Relaxed crystal structures

YCo4In (F-43m), relaxed in PBE:
{"group": "F-43m", "cell": {"a": 7.066}, "sites": [["Y", "4a", 0, 0, 0], ["In", "4c", 0.25, 0.25, 0.25], ["Co", "16e", 0.6246, 0.6246, 0.6246]]}

CeCo4In (R3m), relaxed in r2SCAN:
{"group": "R3m", "cell": {"a": 4.937, "c": 13.002}, "sites": [["Ce", "3a", 0, 0, 0], ["Co", "3a", 0, 0, 0.3692], ["Co", "9b", 0.1646, 0.8354, 0.2055], ["In", "3a", 0, 0, 0.7586]]}
